Relaxed crystal structures

MgAl2Te4 (I-4), relaxed in r2SCAN+rVV10:
{"group": "I-4", "cell": {"a": 6.194, "c": 11.756}, "sites": [["Mg", "2a", 0, 0, 0], ["Al", "2b", 0, 0, 0.5], ["Al", "2c", 0, 0.5, 0.25], ["Te", "8g", 0.27, 0.2538, 0.1359]]}

LiAlSiTe4 (I-4), relaxed in r2SCAN+rVV10:
{"group": "I-4", "cell": {"a": 6.425, "c": 10.657}, "sites": [["Li", "2a", 0, 0, 0], ["Al", "2b", 0, 0, 0.5], ["Si", "2c", 0, 0.5, 0.25], ["Te", "8g", 0.2515, 0.2664, 0.1352]]}

MgInAlTe4 (I-4), relaxed in r2SCAN+rVV10:
{"group": "I-4", "cell": {"a": 6.198, "c": 12.214}, "sites": [["Mg", "2a", 0, 0, 0], ["Al", "2b", 0, 0, 0.5], ["In", "2c", 0, 0.5, 0.25], ["Te", "8g", 0.2856, 0.2392, 0.1303]]}

Mg2InAl3Te4Se4 (P2), relaxed in r2SCAN+rVV10:
{"group": "P2", "cell": {"a": 5.93, "b": 11.407, "c": 6.085, "beta": 88.37}, "sites": [["Mg", "1a", 0, 0, 0], ["Mg", "1d", 0.5, 0.5151, 0.5], ["Al", "1d", 0.5, 0.0065, 0.5], ["Al", "1a", 0, 0.52, 0], ["Al", "1b", 0, 0.777, 0.5], ["In", "1c", 0.5, 0.2771, 0], ["Te", "2e", 0.2324, 0.1455, 0.2859], ["Te", "2e", 0.7421, 0.6601, 0.7768], ["Se", "2e", 0.224, 0.3967, 0.7573], ["Se", "2e", 0.7406, 0.8824, 0.2731]]}

Mg2InAl3Te4Se4 (P1), relaxed in r2SCAN+rVV10:
{"group": "P1", "cell": {"a": 6.001, "b": 5.919, "c": 11.562, "alpha": 90.78, "beta": 91.19, "gamma": 90.21}, "sites": [["Mg", "1a", 0.972, 0, 0], ["Mg", "1a", 0.4743, 0.4986, 0.5137], ["Al", "1a", 0.5154, 0.5005, 0.0028], ["Al", "1a", 0.0189, 0.0001, 0.5163], ["Al", "1a", 0.4967, 0.0232, 0.7584], ["In", "1a", -0.0033, 0.5198, 0.2583], ["Te", "1a", 0.284, 0.239, 0.1374], ["Se", "1a", 0.7233, 0.7542, 0.1283], ["Te", "1a", 0.7403, 0.2137, 0.3795], ["Se", "1a", 0.2501, 0.7818, 0.3896], ["Te", "1a", 0.7708, 0.7539, 0.6499], ["Se", "1a", 0.2372, 0.2433, 0.6439], ["Te", "1a", 0.2504, 0.7299, 0.8667], ["Se", "1a", 0.735, 0.2705, 0.8743]]}

Mg5Al2Te8 (I-4m2), relaxed in r2SCAN+rVV10:
{"group": "I-4m2", "cell": {"a": 8.938, "c": 12.299}, "sites": [["Mg", "2b", 0, 0, 0.5], ["Mg", "8h", 0.2626, 0.7626, 0.25], ["Al", "4f", 0, 0.5, 0.9891], ["Te", "8i", 0.2417, 0, 0.1075], ["Te", "8i", 0.261, 0, 0.6232]]}

GaTeBr (Pnnm), relaxed in r2SCAN+rVV10:
{"group": "Pnnm", "cell": {"a": 5.987, "b": 15.115, "c": 4.087}, "sites": [["Ga", "4g", 0.4787, 0.3092, 0], ["Te", "4g", 0.2496, 0.1606, 0], ["Br", "4g", 0.2316, 0.4286, 0]]}

Mg5InAl9Te20 (I-4), relaxed in r2SCAN+rVV10:
{"group": "I-4", "cell": {"a": 13.834, "c": 11.874}, "sites": [["In", "2a", 0, 0, 0], ["Al", "8g", 0.3987, 0.8017, -0.0004], ["Al", "8g", 0.1019, 0.2014, 0.2543], ["Al", "2d", 0, 0.5, 0.75], ["Mg", "8g", 0.1008, 0.2008, 0.7454], ["Mg", "2c", 0, 0.5, 0.25], ["Te", "8g", 0.0613, 0.8387, 0.877], ["Te", "8g", 0.4592, 0.6489, 0.8875], ["Te", "8g", 0.8604, 0.4482, 0.8877], ["Te", "8g", 0.2562, 0.2452, 0.8877], ["Te", "8g", 0.6601, 0.0471, 0.8834]]}
